Relaxed structures: I41/amd Sn(100) on I4/mmm TiAl3(112)

6 cells of Sn(100) on 4 of TiAl3(112), with [013] along [1-10]; the film is strained by +2.4% and −4.5% in the plane and +1.4% along its normal. The learned potential PET-MAD placed the film on the substrate, for up to three pairs of terminations. DFT then relaxed up to 6 Å on each side of the interface, with the rest of the substrate held and the rest of the film rigid, and the same atoms of each slab alone.

The interface (Al72Sn48Ti24), relaxed in r2SCAN+rVV10:
144
Lattice="0 10.7922 0 -10.1089 -5.3961 0 0 0 36" pbc="T T F"
Al -7.389 0.003 6.525
Al -2.335 0.003 6.525
Al -7.389 5.4 6.525
Al -2.335 5.4 6.525
Al -9.789 -4.007 6.578
Ti -7.196 -2.696 6.632
Al -9.791 -1.381 6.58
Al -4.737 -1.381 6.58
Al -9.789 1.389 6.578
Al -4.735 1.389 6.578
Ti -7.196 2.7 6.632
Ti -2.141 2.7 6.632
Al -9.791 4.015 6.58
Al -4.737 4.015 6.58
Al -4.735 6.785 6.578
Ti -2.141 8.097 6.632
Al -8.3 -4.047 8.85
Al -8.299 -1.349 8.85
Al -3.244 -1.349 8.85
Ti -5.78 0.001 8.822
Ti -0.726 0.001 8.822
Al -8.3 1.349 8.85
Al -3.245 1.349 8.85
Al -8.299 4.047 8.85
Al -3.244 4.047 8.85
Ti -5.78 5.397 8.822
Ti -0.726 5.397 8.822
Al -3.245 6.745 8.85
Al -5.748 -2.697 8.885
Al -5.748 2.699 8.885
Al -0.694 2.699 8.885
Al -0.694 8.095 8.885
Ti -9.375 -2.698 11.131
Al -6.848 -1.349 11.131
Al -9.375 0 11.131
Al -4.321 0 11.131
Al -6.848 1.349 11.131
Al -1.793 1.349 11.131
Ti -9.375 2.698 11.131
Ti -4.321 2.698 11.131
Al -6.848 4.047 11.131
Al -1.793 4.047 11.131
Al -9.375 5.396 11.131
Al -4.321 5.396 11.131
Al -6.848 6.745 11.131
Al -1.793 6.745 11.131
Ti -4.321 8.094 11.131
Al -1.793 9.443 11.131
Al -7.935 -2.698 13.412
Al -5.408 -1.349 13.412
Ti -7.935 0 13.412
Ti -2.88 0 13.412
Al -5.408 1.349 13.412
Al -0.353 1.349 13.412
Al -7.935 2.698 13.412
Al -2.88 2.698 13.412
Al -5.408 4.047 13.412
Al -0.353 4.047 13.412
Ti -7.935 5.396 13.412
Ti -2.88 5.396 13.412
Al -5.408 6.745 13.412
Al -0.353 6.745 13.412
Al -2.88 8.094 13.412
Al -0.353 9.443 13.412
Al -9.008 -4.043 15.687
Ti -6.479 -2.698 15.722
Al -9.025 -1.338 15.662
Al -3.954 -1.349 15.69
Al -6.446 -0.005 15.678
Al -1.392 0.011 15.677
Al -3.969 1.344 15.66
Al -9.012 1.354 15.691
Ti -6.483 2.697 15.727
Ti -1.429 2.704 15.723
Al -3.957 4.045 15.696
Al -9.025 4.056 15.663
Al -6.444 5.391 15.68
Al -1.396 5.407 15.679
Al -3.964 6.737 15.657
Ti -1.427 8.1 15.722
Al -7.552 -1.325 17.861
Al -2.466 -1.313 17.903
Al -7.524 1.318 17.908
Al -2.498 1.318 17.866
Al -7.561 4.085 17.872
Al -2.469 4.074 17.91
Al -7.519 6.721 17.903
Al -2.493 6.718 17.871
Al -9.956 -2.64 17.96
Al -4.909 2.639 17.968
Al -9.961 2.762 17.965
Al -4.89 8.034 17.956
Ti -5.06 -0.055 18.071
Ti -0.002 0.06 18.075
Ti -5.059 5.34 18.069
Ti -0.003 5.453 18.069
Sn -3.649 -1.442 20.547
Sn -8.704 1.428 20.549
Sn -8.669 -4.125 20.563
Sn -6.962 -1.227 20.578
Sn -5.166 1.351 20.589
Sn -1.886 1.442 20.58
Sn -6.867 3.987 20.559
Sn -0.158 3.974 20.584
Sn -3.655 4.159 20.561
Sn -1.792 6.664 20.567
Sn -5.419 6.82 20.56
Sn -0.41 9.457 20.573
Sn -3.713 -1.186 23.549
Sn -1.763 1.199 23.545
Sn -5.409 1.46 23.527
Sn -7.042 4.203 23.538
Sn -0.348 4.227 23.517
Sn -5.102 6.581 23.504
Sn -0.085 9.331 23.509
Sn -8.774 -3.897 23.555
Sn -6.812 -1.522 23.553
Sn -8.545 1.204 23.551
Sn -3.477 3.871 23.558
Sn -2.002 6.905 23.551
Sn -8.477 -4.218 26.528
Sn -3.422 -1.52 26.528
Sn -7.094 -1.172 26.526
Sn -5.107 1.178 26.528
Sn -8.779 1.526 26.526
Sn -2.039 1.526 26.526
Sn -6.792 3.876 26.528
Sn -0.053 3.876 26.528
Sn -3.724 4.225 26.526
Sn -1.737 6.574 26.528
Sn -5.409 6.923 26.526
Sn -0.354 9.621 26.526
Sn -8.753 -3.906 29.488
Sn -6.82 -1.474 29.485
Sn -3.699 -1.208 29.488
Sn -8.505 1.224 29.485
Sn -1.765 1.224 29.485
Sn -5.384 1.49 29.488
Sn -3.45 3.922 29.485
Sn -7.069 4.188 29.488
Sn -0.329 4.188 29.488
Sn -5.135 6.62 29.485
Sn -2.014 6.886 29.488
Sn -0.081 9.318 29.485

The strained slab of I41/amd Sn(100) alone (Sn48), relaxed in r2SCAN+rVV10:
48
Lattice="0 10.7922 0 -10.1089 -5.3961 0 0 0 22.4" pbc="T T F"
Sn -8.638 -3.986 6.778
Sn -6.921 -1.328 6.776
Sn -3.639 -1.342 6.78
Sn -8.662 1.315 6.775
Sn -1.922 1.315 6.775
Sn -5.268 1.41 6.779
Sn -7.009 4.054 6.78
Sn -3.552 4.068 6.776
Sn -0.27 4.054 6.78
Sn -5.292 6.711 6.775
Sn -1.899 6.806 6.778
Sn -0.182 9.464 6.776
Sn -8.733 -3.972 9.713
Sn -6.892 -1.413 9.712
Sn -3.668 -1.263 9.715
Sn -8.564 1.296 9.711
Sn -1.825 1.296 9.711
Sn -5.364 1.425 9.714
Sn -3.522 3.983 9.712
Sn -7.038 4.133 9.715
Sn -0.298 4.133 9.715
Sn -5.195 6.692 9.711
Sn -1.994 6.821 9.713
Sn -0.153 9.379 9.712
Sn -8.495 -4.219 12.686
Sn -3.441 -1.521 12.686
Sn -7.113 -1.172 12.683
Sn -5.126 1.177 12.686
Sn -8.797 1.526 12.683
Sn -2.058 1.526 12.683
Sn -6.811 3.875 12.686
Sn -0.071 3.875 12.686
Sn -3.743 4.224 12.683
Sn -1.756 6.573 12.686
Sn -5.428 6.922 12.683
Sn -0.373 9.62 12.683
Sn -8.772 -3.907 15.646
Sn -6.839 -1.475 15.642
Sn -3.718 -1.209 15.646
Sn -8.523 1.223 15.642
Sn -1.784 1.223 15.642
Sn -5.403 1.489 15.646
Sn -3.469 3.921 15.642
Sn -7.087 4.187 15.646
Sn -0.348 4.187 15.646
Sn -5.154 6.619 15.642
Sn -2.033 6.885 15.646
Sn -0.099 9.317 15.642
